Relaxed structures from a DFT study of interstitial H in amorphous In-Ga-Zn oxide (In:Ga:Zn = 4:1:1)

They can include metastable forms and reference structures, such as a clean host or a free molecule. Learned potentials proposed many of the starting structures, and made any amorphous part.

A periodic cell (Ga12HIn48O102Zn12, charge +1), relaxed in r2SCAN:
175
Lattice="13.1759 0 0 0 13.1759 0 0 0 13.1759" pbc="T T T"
In 7.973 10.332 0.046
O 1.546 6.612 0.062
In 10.734 12.526 0.174
O 4.057 11.357 0.316
O 2.644 1.464 0.391
O 0.949 9.311 0.429
O 6.27 8.851 0.527
In 7.564 7.167 0.589
O 9.119 5.778 0.652
O 5.133 0.756 0.773
O 11.813 1.161 0.785
O 11.904 10.934 0.819
O 1.291 12.424 0.919
O 12.069 4.847 0.967
O 8.956 8.809 1.042
O 12.204 7.419 1.137
In 10.96 9.069 1.144
O 6.584 11.477 1.14
O 8.01 1.259 1.17
O 0.919 3.04 1.276
Ga 0.481 10.874 1.409
O 9.242 11.836 1.402
O 4.328 3.394 1.533
O 3.817 6.37 1.583
In 3.301 12.896 1.554
O 3.276 9.276 1.675
In 2.131 7.635 1.804
In 5.164 10.059 1.931
In 6.056 2.208 1.961
Ga 2.609 2.677 1.979
In 12.222 3.037 2.201
Zn 7.441 12.762 2.223
Zn 9.079 2.088 2.55
Ga 12.354 6.114 2.479
In 8.882 5.147 2.623
O 7.179 6.447 2.636
O 7.514 3.423 2.835
O 10.277 3.522 2.864
In 4.359 5.067 3.018
O 3.068 1.215 3.148
O 0.823 6.953 3.198
O 10.963 9.637 3.247
O 0.868 10.608 3.204
O 4.097 11.65 3.203
In 9.791 11.379 3.347
O 10.646 6.373 3.351
O 2.524 3.93 3.457
O 6.34 0.757 3.582
O 9.484 0.594 3.717
O 12.726 4.666 3.716
O 12.454 1.783 3.827
O 5.704 8.951 3.754
Ga 7.018 7.597 4.024
O 7.841 11.543 3.972
Zn 2.549 10.877 4.152
H 1.856 8.417 4.298
Ga 11.156 0.691 4.527
In 1.457 5.482 4.547
In 10.274 8.065 4.507
O 8.354 8.787 4.461
O 11.426 12.059 4.457
O 5.192 4.06 4.599
Zn 10.81 4.591 4.578
In 12.577 10.342 4.642
O 3.636 6.3 4.745
In 4.657 13.04 4.714
In 2.649 2.352 4.923
In 7.158 3.53 4.906
O 8.83 4.904 4.872
O 2.422 8.95 4.892
Zn 4.307 8.123 5.027
In 7.865 0.201 5.16
O 12.223 8.349 5.323
In 6.854 10.227 5.297
In 12.892 2.692 5.723
O 6.648 6.901 5.735
O 1.138 1.131 5.794
O 4.256 1.551 5.915
O 1.471 3.85 5.948
O 3.083 11.79 5.875
O 6.182 12.23 6.01
O 11.104 1.675 6.102
O 7.831 2.018 6.092
O 11.768 4.512 6.317
O 5.109 9.427 6.323
In 4.817 5.232 6.386
O 1.069 6.53 6.4
O 9.969 7.194 6.517
O 0.361 10.641 6.503
O 9.21 12.687 6.602
In 8.321 5.758 6.754
In 12.152 6.852 6.774
In 1.404 8.643 6.758
O 6.699 4.386 6.927
In 1.548 12.773 7.051
O 7.805 9.663 7.244
O 10.342 10.032 7.201
Zn 3.922 10.625 7.332
Zn 1.723 4.891 7.596
O 4.541 6.86 7.619
In 6.216 8.105 7.614
Ga 4.076 2.006 7.715
Ga 9.314 8.536 7.683
In 10.453 0.818 7.843
O 3.768 3.86 7.777
Ga 9.022 11.299 7.771
Zn 12.116 10.117 7.852
Zn 6.069 12.734 7.891
In 7.516 2.765 8.026
O 9.268 4.31 8.033
Ga 11.114 4.357 8.044
O 13.072 8.383 8.229
O 2.72 9.207 8.295
O 2.798 0.902 8.415
O 5.795 1.462 8.367
O 7.973 7.1 8.435
O 12.499 0.822 8.502
O 11.829 5.952 8.599
O 4.622 11.71 8.784
O 1.23 11.853 8.868
O 7.583 11.859 8.96
O 10.307 12.127 9.028
O 8.967 1.562 9.135
O 1.269 3.719 9.146
O 2.062 6.192 9.154
O 11.337 3.175 9.414
In 3.687 7.542 9.43
O 9.88 8.468 9.479
O 5.544 8.774 9.533
In 1.244 9.898 9.744
Zn 6.067 10.715 9.679
In 0.136 6.718 9.793
In 0.072 2.289 9.873
O 12.322 10.502 9.916
O 7.322 3.582 10.027
In 3.093 4.297 9.973
In 12.485 12.56 9.995
In 2.907 12.716 10.053
In 9.408 3.641 10.223
Ga 8.777 7.127 10.187
Zn 5.84 1.48 10.313
In 8.91 12.89 10.427
O 4.455 5.819 10.518
O 4.67 3.058 10.698
O 9.63 5.662 10.895
In 10.648 9.749 10.88
O 0.876 0.499 10.995
O 0.858 8.275 10.974
O 2.491 10.906 11.049
O 4.441 0.397 11.233
In 6.116 4.629 11.295
O 10.961 0.236 11.433
O 7.286 0.582 11.513
O 7.917 7.945 11.576
In 5.874 8.461 11.638
O 6.442 10.667 11.582
O 12.673 6.003 11.69
O 3.77 8.177 11.742
O 9.446 11.163 11.843
O 12.938 2.83 11.919
O 9.421 2.764 12.135
O 2.692 4.283 12.159
O 11.313 8.354 12.234
Zn 11.177 2.097 12.302
In 5.628 12.385 12.544
In 4.239 2.329 12.61
O 5.961 6.225 12.622
Ga 0.099 7.803 12.637
Ga 7.842 1.987 12.654
In 10.808 6.06 12.69
In 3.707 6.174 12.656
In 2.853 9.835 12.752
O 6.381 3.088 12.853
In 0.679 4.575 12.87
In 0.66 1.076 13.068

A periodic cell (Ga12HIn48O102Zn12, charge +1), relaxed in HSE06:
175
Lattice="13.1759 0 0 0 13.1759 0 0 0 13.1759" pbc="T T T"
In 7.967 10.329 0.029
O 1.548 6.642 0.062
In 10.746 12.521 0.186
O 4.045 11.354 0.322
O 2.642 1.472 0.382
O 0.967 9.348 0.404
O 6.276 8.841 0.515
O 9.146 5.804 0.643
In 7.57 7.164 0.567
O 5.131 0.742 0.779
O 11.82 1.153 0.787
O 11.905 10.932 0.825
O 1.284 12.442 0.927
O 12.091 4.881 0.97
O 8.965 8.817 0.993
In 10.955 9.077 1.144
O 6.586 11.46 1.133
O 7.998 1.266 1.174
O 12.226 7.462 1.15
O 0.918 3.046 1.278
Ga 0.485 10.883 1.401
O 9.253 11.846 1.406
O 4.335 3.361 1.562
O 3.8 6.318 1.588
O 3.304 9.236 1.638
In 3.289 12.894 1.551
In 2.153 7.615 1.805
In 5.167 10.046 1.919
In 6.068 2.197 1.968
Ga 2.604 2.666 1.979
In 12.243 3.073 2.222
Zn 7.443 12.75 2.218
Ga 12.365 6.146 2.478
Zn 9.083 2.095 2.555
In 8.902 5.156 2.605
O 7.24 6.479 2.622
O 7.523 3.426 2.833
O 10.285 3.538 2.837
In 4.327 5.035 3.036
O 3.014 1.196 3.137
O 0.855 6.948 3.201
O 10.948 9.643 3.245
O 0.865 10.613 3.198
O 4.09 11.654 3.197
O 10.652 6.392 3.348
In 9.793 11.383 3.344
O 2.514 3.903 3.477
O 6.335 0.744 3.575
O 9.485 0.607 3.73
O 12.727 4.699 3.71
O 5.717 8.954 3.747
O 12.433 1.826 3.856
Ga 7.037 7.608 4.016
O 7.858 11.547 3.985
Zn 2.55 10.867 4.152
H 1.881 8.389 4.31
O 11.428 12.058 4.435
Ga 11.16 0.688 4.528
In 10.272 8.07 4.504
O 8.364 8.798 4.466
O 5.235 4.095 4.596
Zn 10.822 4.609 4.572
In 1.448 5.468 4.558
In 12.577 10.342 4.625
In 4.668 13.028 4.708
O 3.632 6.278 4.756
In 2.582 2.303 4.912
In 7.185 3.553 4.899
O 8.841 4.917 4.866
O 2.435 8.933 4.898
Zn 4.326 8.105 5.027
In 7.866 0.207 5.16
O 12.203 8.362 5.318
In 6.869 10.226 5.299
O 6.671 6.916 5.726
O 1.101 1.103 5.82
In 12.866 2.671 5.776
O 4.207 1.534 5.886
O 1.441 3.826 5.946
O 3.097 11.775 5.875
O 6.183 12.231 5.998
O 11.107 1.627 6.124
O 7.797 2.024 6.084
O 11.754 4.487 6.329
O 5.136 9.416 6.32
In 4.826 5.217 6.386
O 1.057 6.533 6.392
O 9.977 7.204 6.52
O 0.37 10.619 6.477
O 9.182 12.687 6.614
In 8.329 5.77 6.746
In 12.158 6.876 6.773
In 1.405 8.642 6.755
O 6.715 4.399 6.92
In 1.6 12.758 7.048
O 7.81 9.665 7.243
O 10.338 10.041 7.231
Zn 3.94 10.6 7.333
Zn 1.725 4.857 7.602
O 4.566 6.849 7.609
In 6.229 8.099 7.61
Ga 4.079 2.005 7.689
Ga 9.317 8.541 7.691
O 3.77 3.852 7.76
Zn 12.127 10.128 7.84
Ga 9.013 11.3 7.782
In 10.425 0.805 7.856
Zn 6.073 12.732 7.889
In 7.516 2.78 8.021
O 9.262 4.332 8.037
Ga 11.101 4.388 8.059
O 13.078 8.394 8.22
O 2.712 9.187 8.295
O 2.836 0.867 8.396
O 5.795 1.473 8.356
O 7.984 7.109 8.425
O 12.437 0.864 8.571
O 11.864 5.967 8.584
O 4.63 11.697 8.777
O 1.226 11.864 8.858
O 7.578 11.856 8.969
O 10.286 12.139 9.037
O 8.956 1.578 9.13
O 1.302 3.664 9.151
O 2.055 6.177 9.157
In 3.696 7.513 9.406
O 11.327 3.245 9.455
O 9.864 8.482 9.495
O 5.541 8.754 9.526
In 1.247 9.911 9.738
Zn 6.068 10.701 9.681
In 0.145 6.737 9.794
In 0.033 2.319 9.907
O 12.324 10.528 9.919
O 7.311 3.611 10.019
In 3.08 4.291 10
In 12.481 12.578 10.013
In 2.917 12.708 10.042
In 9.389 3.656 10.231
Ga 8.774 7.127 10.182
Zn 5.825 1.477 10.306
In 8.905 12.885 10.434
O 4.447 5.806 10.513
O 4.646 3.049 10.727
O 9.641 5.674 10.89
In 10.665 9.75 10.88
O 0.852 0.511 11.008
O 0.841 8.298 10.962
O 2.499 10.906 11.035
O 4.444 0.377 11.231
In 6.094 4.615 11.3
O 10.939 0.218 11.455
O 7.286 0.575 11.509
O 7.88 7.909 11.562
In 5.864 8.455 11.633
O 6.424 10.66 11.588
O 12.683 6.019 11.688
O 3.775 8.169 11.739
O 9.44 11.141 11.834
O 12.925 2.842 11.942
O 9.405 2.755 12.124
O 2.669 4.325 12.161
O 11.324 8.362 12.236
Zn 11.162 2.088 12.321
In 4.259 2.295 12.627
O 5.949 6.201 12.626
Ga 0.11 7.83 12.641
In 5.614 12.37 12.551
Ga 7.835 1.975 12.652
In 10.822 6.08 12.673
In 3.708 6.178 12.658
In 2.862 9.83 12.736
O 6.371 3.069 12.844
In 0.674 4.594 12.876
In 0.656 1.087 13.072

A periodic cell (Ga12HIn48O102Zn12, charge +1), relaxed in r2SCAN:
175
Lattice="13.1759 0 0 0 13.1759 0 0 0 13.1759" pbc="T T T"
In 7.988 10.393 0.038
O 1.568 6.551 0.054
In 10.745 12.499 0.204
O 4.054 11.35 0.337
O 2.663 1.417 0.445
O 0.917 9.199 0.416
In 7.607 7.214 0.598
O 6.296 8.878 0.561
O 9.102 5.77 0.66
O 11.947 10.894 0.683
O 5.137 0.759 0.806
O 11.832 1.122 0.768
O 12.032 4.666 0.928
O 1.308 12.366 0.895
O 12.096 7.201 0.968
O 9 8.872 1.025
In 11.046 8.993 0.973
O 8.006 1.292 1.176
O 6.589 11.511 1.182
O 0.928 2.976 1.324
Ga 0.474 10.826 1.389
O 9.215 11.807 1.385
O 4.331 3.388 1.574
O 3.762 6.383 1.649
O 3.287 9.234 1.627
In 3.284 12.854 1.619
In 2.047 7.674 1.845
In 5.147 10.093 1.943
In 6.049 2.195 2.011
Ga 2.623 2.625 2.016
In 12.175 2.884 2.187
Zn 7.519 12.802 2.258
Ga 12.294 5.944 2.386
Zn 9.024 2.174 2.552
In 8.851 5.158 2.643
O 7.219 6.535 2.654
O 7.441 3.492 2.87
O 10.258 3.548 2.858
O 11.053 9.447 3.035
In 4.349 5.082 3.056
O 0.688 6.797 3.054
O 3.123 1.207 3.223
O 0.887 10.604 3.178
In 9.511 10.832 3.221
O 4.042 11.599 3.253
O 10.679 6.275 3.363
O 2.538 3.915 3.45
O 6.278 0.79 3.627
O 9.284 0.729 3.735
O 12.37 1.546 3.733
O 12.718 4.47 3.681
O 5.712 8.994 3.767
Ga 7.067 7.702 4.028
O 7.737 11.56 3.955
O 11.064 11.906 4.137
O 8.463 8.925 4.313
Zn 2.532 10.752 4.311
Ga 10.985 0.522 4.422
In 1.381 5.399 4.435
In 10.334 8.008 4.421
Zn 10.787 4.545 4.606
In 12.542 10.547 4.57
O 5.136 4.059 4.663
In 4.582 13.061 4.726
O 3.59 6.313 4.812
O 8.8 4.927 4.888
Zn 4.219 8.253 4.919
In 2.784 2.472 4.986
In 7.132 3.541 4.951
In 7.818 0.239 5.174
H 0.318 7.485 5.165
O 2.47 9.013 5.167
O 12.071 8.67 5.343
In 6.777 10.316 5.332
In 12.853 2.603 5.544
O 6.733 7.017 5.742
O 1.256 1.31 5.809
O 0.599 6.835 5.854
O 3.048 11.91 5.937
O 11.165 1.437 6.019
O 4.318 1.58 5.998
O 1.493 3.961 5.962
O 6.14 12.293 6.033
O 7.798 2.056 6.166
O 11.754 4.252 6.256
O 13.07 11.514 6.344
In 4.816 5.311 6.401
O 5.114 9.5 6.359
O 9.936 7.293 6.508
O 9.139 12.709 6.623
In 8.326 5.809 6.764
O 6.677 4.459 6.955
In 1.965 8.137 6.961
In 1.397 12.858 7.012
In 12.024 7.521 7.058
O 7.789 9.727 7.221
Zn 3.879 10.713 7.331
O 10.352 10.055 7.358
Zn 1.901 4.687 7.632
O 4.514 6.933 7.635
In 6.198 8.176 7.617
Ga 9.239 8.594 7.714
Zn 12.191 10.521 7.716
In 10.462 0.842 7.802
Ga 4.102 1.962 7.786
Ga 9.03 11.34 7.8
O 3.772 3.842 7.89
Zn 6.113 12.755 7.91
O 9.326 4.4 8.021
Ga 11.175 4.459 7.952
O 0.166 8.855 7.96
In 7.519 2.839 8.078
O 5.832 1.481 8.431
O 1.962 6.489 8.432
O 7.952 7.148 8.45
O 11.952 6.069 8.467
O 2.904 9.26 8.466
O 12.526 0.943 8.556
O 2.722 1.099 8.594
O 4.629 11.78 8.814
O 1.261 11.866 8.832
O 7.609 11.887 9.01
O 10.352 12.222 9.012
O 9.04 1.659 9.149
O 11.468 3.416 9.436
O 1.22 4.112 9.457
In 3.725 7.588 9.535
O 9.897 8.439 9.48
O 5.615 8.788 9.581
In 1.197 9.832 9.682
Zn 6.056 10.751 9.702
In 0.334 6.245 9.803
In 0.111 2.376 9.892
O 12.346 10.567 9.912
O 7.404 3.779 10.007
In 12.532 12.615 10.007
In 3.224 4.103 10.073
In 2.867 12.696 10.065
In 9.493 3.69 10.196
Ga 8.786 7.13 10.205
Zn 5.834 1.351 10.353
In 8.967 12.941 10.444
O 4.289 5.809 10.536
O 4.821 3.02 10.771
O 0.947 8.02 10.789
In 10.685 9.777 10.818
O 9.69 5.694 10.903
O 0.926 0.527 10.995
O 2.354 10.879 11.072
O 4.41 0.368 11.279
In 6.183 4.642 11.371
O 10.972 0.243 11.454
O 7.317 0.611 11.526
O 7.922 7.924 11.605
O 6.444 10.698 11.607
O 12.719 5.851 11.686
In 5.896 8.511 11.683
O 3.794 8.187 11.764
O 9.461 11.165 11.803
O 12.975 2.791 11.942
O 9.451 2.797 12.119
O 11.439 8.363 12.103
O 2.77 4.173 12.235
Zn 11.192 2.087 12.309
Ga 0.136 7.695 12.493
O 5.926 6.251 12.627
In 5.627 12.394 12.6
Ga 7.874 2.025 12.666
In 4.267 2.322 12.686
In 10.832 5.954 12.704
In 3.7 6.177 12.721
In 2.833 9.841 12.757
O 6.424 3.126 12.909
In 0.726 4.491 12.939
In 0.691 1.025 13.073

A periodic cell (Ga12HIn48O102Zn12, charge +1), relaxed in HSE06:
175
Lattice="13.1759 0 0 0 13.1759 0 0 0 13.1759" pbc="T T T"
O 1.554 6.583 0.037
In 7.99 10.387 0.028
In 10.773 12.501 0.179
O 4.037 11.342 0.336
O 2.665 1.418 0.445
O 0.925 9.236 0.393
O 6.286 8.847 0.54
In 7.579 7.17 0.562
O 9.11 5.762 0.653
O 11.935 10.905 0.742
O 5.142 0.736 0.814
O 11.842 1.126 0.786
O 12.052 4.719 0.939
O 8.998 8.814 0.861
O 1.299 12.387 0.918
O 12.081 7.251 0.986
In 11.011 9.018 0.992
O 7.998 1.281 1.192
O 6.577 11.464 1.165
O 0.936 2.994 1.319
O 9.215 11.842 1.327
Ga 0.482 10.835 1.395
O 4.338 3.359 1.594
O 3.712 6.338 1.65
O 3.294 9.203 1.589
In 3.28 12.845 1.619
In 2.044 7.667 1.822
In 5.14 10.048 1.925
In 6.068 2.199 2
Ga 2.622 2.614 2.018
In 12.204 2.953 2.207
Zn 7.425 12.784 2.242
Ga 12.284 6.008 2.404
Zn 9.043 2.137 2.578
In 8.863 5.151 2.629
O 7.226 6.508 2.63
O 7.476 3.456 2.88
O 10.264 3.546 2.851
O 10.915 9.524 3.043
In 4.322 5.064 3.057
O 0.709 6.825 3.06
O 3.084 1.186 3.215
O 0.902 10.572 3.178
In 9.654 11.135 3.216
O 4.056 11.6 3.241
O 10.65 6.331 3.365
O 2.534 3.885 3.473
O 6.298 0.762 3.605
O 9.368 0.676 3.748
O 12.704 4.556 3.674
O 5.677 8.955 3.742
O 12.412 1.679 3.794
Ga 6.998 7.631 4.026
O 7.807 11.551 3.955
O 11.279 12.006 4.104
Zn 2.56 10.742 4.304
In 1.388 5.401 4.429
In 10.25 8.069 4.409
O 8.344 8.835 4.421
Ga 11.075 0.596 4.454
O 5.199 4.124 4.639
Zn 10.801 4.59 4.599
In 12.604 10.53 4.604
In 4.613 13.043 4.723
O 3.56 6.294 4.812
In 7.158 3.553 4.949
O 8.802 4.939 4.887
Zn 4.21 8.24 4.929
In 2.718 2.413 4.976
H 0.336 7.484 5.128
In 7.848 0.232 5.169
O 2.489 9.033 5.227
O 12.028 8.673 5.295
In 6.843 10.271 5.306
In 12.858 2.632 5.651
O 6.641 6.929 5.738
O 0.592 6.852 5.834
O 1.228 1.298 5.873
O 3.088 11.903 5.927
O 4.301 1.586 5.954
O 1.472 3.957 5.958
O 6.176 12.27 6
O 11.192 1.441 6.076
O 7.789 2.046 6.146
O 11.725 4.263 6.278
O 5.17 9.485 6.34
In 4.873 5.351 6.365
O 13.133 11.48 6.366
O 9.932 7.302 6.514
O 9.164 12.691 6.61
In 8.322 5.806 6.757
O 6.692 4.435 6.958
In 12.017 7.532 7.01
In 1.937 8.131 6.98
In 1.47 12.823 7.019
O 7.801 9.725 7.243
Zn 3.915 10.672 7.312
O 10.361 10.049 7.385
Zn 1.926 4.669 7.636
O 4.524 6.921 7.641
In 6.201 8.166 7.619
Ga 9.24 8.592 7.728
Zn 12.196 10.532 7.736
In 10.451 0.829 7.828
Ga 4.116 1.956 7.755
Ga 9.031 11.335 7.802
O 3.766 3.818 7.909
Zn 6.115 12.741 7.885
O 9.31 4.421 8.034
Ga 11.152 4.505 7.974
O 0.145 8.847 7.954
In 7.524 2.832 8.072
O 5.837 1.476 8.417
O 11.96 6.108 8.446
O 1.952 6.483 8.43
O 7.949 7.139 8.425
O 2.778 1.002 8.525
O 2.892 9.243 8.467
O 12.47 0.986 8.636
O 4.649 11.753 8.794
O 1.251 11.876 8.851
O 7.614 11.893 9.001
O 10.336 12.222 9.016
O 9.032 1.666 9.14
O 11.443 3.477 9.462
O 1.221 4.103 9.466
In 3.733 7.574 9.519
O 9.836 8.461 9.514
O 5.607 8.784 9.569
In 1.198 9.839 9.678
Zn 6.079 10.742 9.69
In 0.322 6.268 9.795
In 0.054 2.423 9.935
O 12.351 10.595 9.924
O 7.388 3.776 10.013
In 12.565 12.635 10.029
In 3.217 4.109 10.086
In 2.891 12.678 10.05
In 9.471 3.697 10.211
Ga 8.764 7.102 10.19
Zn 5.83 1.351 10.346
In 8.965 12.924 10.445
O 4.278 5.808 10.531
O 4.79 3.007 10.797
O 0.924 8.04 10.771
In 10.699 9.778 10.81
O 9.705 5.698 10.903
O 0.926 0.561 11.014
O 2.369 10.876 11.057
O 4.42 0.344 11.272
In 6.166 4.613 11.383
O 10.977 0.234 11.463
O 7.324 0.594 11.52
O 7.811 7.791 11.566
O 6.443 10.691 11.607
O 12.714 5.879 11.682
In 5.872 8.526 11.672
O 3.793 8.178 11.754
O 9.46 11.151 11.781
O 12.953 2.813 11.971
O 9.434 2.769 12.109
O 11.457 8.401 12.114
O 2.748 4.201 12.235
Zn 11.178 2.084 12.343
Ga 0.128 7.733 12.483
In 5.605 12.37 12.598
Ga 7.871 1.99 12.672
In 4.275 2.295 12.7
In 10.836 5.986 12.71
In 3.692 6.17 12.721
O 5.88 6.162 12.675
In 2.834 9.834 12.738
O 6.414 3.081 12.907
In 0.718 4.521 12.939
In 0.691 1.046 13.086

A periodic cell (Ga12HIn48O102Zn12, charge +1), relaxed in r2SCAN:
175
Lattice="13.1759 0 0 0 13.1759 0 0 0 13.1759" pbc="T T T"
In 7.939 10.318 0.022
O 1.446 6.673 0.208
In 10.699 12.556 0.172
O 0.817 9.506 0.257
O 3.998 11.324 0.312
O 2.645 1.49 0.359
O 6.222 8.829 0.514
O 9.078 5.775 0.635
In 7.513 7.153 0.59
O 5.122 0.713 0.781
O 11.796 1.195 0.769
O 12.04 4.828 0.937
O 1.253 12.486 0.934
O 8.921 8.803 1.013
O 11.827 11.017 0.973
O 12.091 7.409 1.092
In 10.92 9.113 1.127
O 6.553 11.459 1.124
O 7.996 1.261 1.16
H 1.349 6.692 1.186
O 0.912 3.067 1.251
Ga 0.451 10.922 1.413
O 9.192 11.85 1.38
O 4.332 3.379 1.528
In 3.269 12.874 1.56
O 3.803 6.424 1.726
O 3.253 9.238 1.676
In 6.064 2.179 1.946
In 5.14 10.061 1.94
Ga 2.597 2.666 1.958
In 12.197 3.014 2.172
Zn 7.427 12.739 2.209
Ga 12.324 6.095 2.429
Zn 9.065 2.081 2.54
In 8.865 5.148 2.613
O 7.157 6.439 2.644
O 7.48 3.426 2.845
O 10.25 3.517 2.838
O 0.912 6.725 2.911
In 4.376 4.996 3.021
In 2.696 7.802 2.964
O 3.042 1.195 3.116
O 10.948 9.618 3.244
O 0.906 10.629 3.186
O 4.102 11.655 3.205
O 10.63 6.361 3.336
In 9.816 11.386 3.303
O 2.533 3.867 3.468
O 6.352 0.752 3.576
O 9.498 0.589 3.7
O 12.662 4.637 3.7
O 12.448 1.784 3.817
O 5.678 8.953 3.787
Ga 6.977 7.6 4.027
O 7.867 11.541 3.954
Zn 2.591 10.829 4.21
O 11.439 12.041 4.436
Ga 11.171 0.668 4.512
In 1.375 5.388 4.487
O 3.53 6.401 4.522
In 10.277 8.052 4.498
O 8.349 8.762 4.458
Zn 10.798 4.573 4.57
In 12.603 10.322 4.589
O 5.209 4.139 4.674
In 4.681 13.029 4.719
In 2.591 2.271 4.908
In 7.165 3.52 4.916
O 8.832 4.886 4.877
O 2.586 8.956 4.854
In 7.897 0.192 5.152
O 12.266 8.311 5.264
In 6.891 10.23 5.275
Zn 4.314 8.079 5.407
In 12.859 2.661 5.737
O 1.085 1.074 5.783
O 6.678 6.896 5.759
O 4.247 1.561 5.895
O 1.445 3.792 5.937
O 3.128 11.825 5.895
O 6.221 12.248 6.003
O 11.083 1.641 6.095
O 7.831 2.006 6.096
O 11.758 4.491 6.323
O 1.083 6.473 6.329
O 5.241 9.514 6.423
O 0.402 10.648 6.443
In 4.866 5.186 6.471
O 10.006 7.181 6.514
In 1.444 8.625 6.594
O 9.227 12.661 6.606
In 8.357 5.749 6.756
In 12.194 6.842 6.755
O 6.737 4.376 6.969
In 1.542 12.733 7.038
O 7.894 9.655 7.249
O 10.414 10.021 7.199
O 4.452 7.009 7.334
Zn 3.923 10.642 7.338
Zn 1.713 4.865 7.564
In 6.302 8.122 7.631
Ga 4.061 1.994 7.703
Ga 9.391 8.53 7.681
In 10.463 0.777 7.845
O 3.758 3.858 7.764
Zn 12.198 10.103 7.812
Ga 9.042 11.265 7.768
Zn 6.083 12.737 7.883
In 7.537 2.737 8.038
O 9.281 4.305 8.06
Ga 11.131 4.359 8.063
O 13.152 8.367 8.159
O 2.729 9.198 8.217
O 2.781 0.901 8.408
O 5.785 1.469 8.362
O 7.992 7.072 8.438
O 12.501 0.797 8.498
O 11.853 5.96 8.59
O 4.63 11.732 8.789
O 1.247 11.83 8.862
O 7.58 11.846 8.949
O 8.984 1.54 9.132
O 2.077 6.205 9.1
O 10.301 12.079 9.053
O 1.28 3.747 9.16
In 3.702 7.542 9.32
O 11.354 3.171 9.428
O 9.87 8.466 9.493
O 5.532 8.76 9.506
In 1.295 9.858 9.714
Zn 6.057 10.715 9.669
In 0.105 2.273 9.837
In 0.156 6.722 9.789
O 12.366 10.479 9.88
In 3.106 4.385 9.977
In 12.521 12.536 9.995
In 2.925 12.69 10.039
O 7.305 3.515 10.062
In 9.406 3.645 10.229
O 4.629 5.836 10.213
Ga 8.774 7.117 10.193
Zn 5.852 1.516 10.307
In 8.892 12.875 10.419
O 4.61 3.074 10.728
In 10.65 9.813 10.824
O 9.646 5.664 10.896
O 0.898 0.489 10.982
O 0.892 8.249 10.981
O 2.582 10.841 11.008
O 4.458 0.395 11.22
In 6.067 4.642 11.265
O 10.986 0.217 11.424
O 7.277 0.569 11.508
O 7.848 7.873 11.569
In 5.822 8.426 11.619
O 6.414 10.631 11.569
O 12.666 6.044 11.692
O 3.729 8.119 11.741
O 9.418 11.17 11.833
O 12.955 2.818 11.885
O 9.424 2.748 12.125
O 2.655 4.537 12.117
O 11.308 8.451 12.213
Zn 11.186 2.093 12.256
In 5.581 12.336 12.534
Ga 7.84 1.979 12.634
In 4.292 2.254 12.608
O 5.851 6.195 12.641
In 10.797 6.097 12.705
Ga 0.053 7.923 12.658
O 6.374 3.072 12.843
In 0.63 4.576 12.822
In 3.656 6.285 12.849
In 2.788 9.764 12.775
In 0.657 1.087 13.049
